Relaxed point defects in La2YCeTi2O10 (Pm)

Each is one defect in a periodic cell, named by the atoms that it adds and removes. Nearby atoms may have rearranged, and its site needn't be the most stable one. Unless it was free, the lattice is the bulk crystal's, which may come from another functional.

One interstitial He atom (Ce2HeLa4O20Ti4Y2), relaxed in r2SCAN with the lattice free:
33
Lattice="-6.1659 0 -0.0002 0 -7.6766 0 5.6778 0 10.0991" pbc="T T T"
He 0.059 -3.834 0.429
O -2.353 -5.742 0.963
O -2.353 -1.926 0.963
La -3.75 -7.672 1.552
La -3.728 -3.834 1.569
O 0.815 -5.78 1.74
O 0.815 -1.888 1.74
Ti -0.904 -5.764 2.24
Ti -0.904 -1.904 2.24
O -1.377 -7.672 2.485
O -1.365 -3.834 2.506
O -3.853 -7.672 3.985
O -3.843 -3.834 3.992
O -0.846 -5.758 4.11
O -0.846 -1.91 4.11
Y -1.813 -7.672 4.901
Y -1.805 -3.834 4.899
Ce 1.339 -5.763 5.135
Ce 1.339 -1.905 5.135
O 0.178 -7.672 6.028
O 0.21 -3.834 5.991
O -2.706 -5.776 6.111
O -2.706 -1.892 6.111
O 0.899 -5.752 7.639
O 0.899 -1.916 7.639
Ti 0.41 -7.672 7.908
Ti 0.41 -3.834 7.859
O -1.288 -3.834 8.401
La 3.295 -5.751 8.506
La 3.295 -1.917 8.506
O -1.23 -7.672 8.592
O 1.909 -7.672 9.14
O 1.907 -3.834 9.134
